Relaxed crystal structures

V3Ga (Pm-3n), relaxed in PBEsol:
{"group": "Pm-3n", "cell": {"a": 4.722}, "sites": [["V", "6c", 0.25, 0, 0.5], ["Ga", "2a", 0, 0, 0]]}
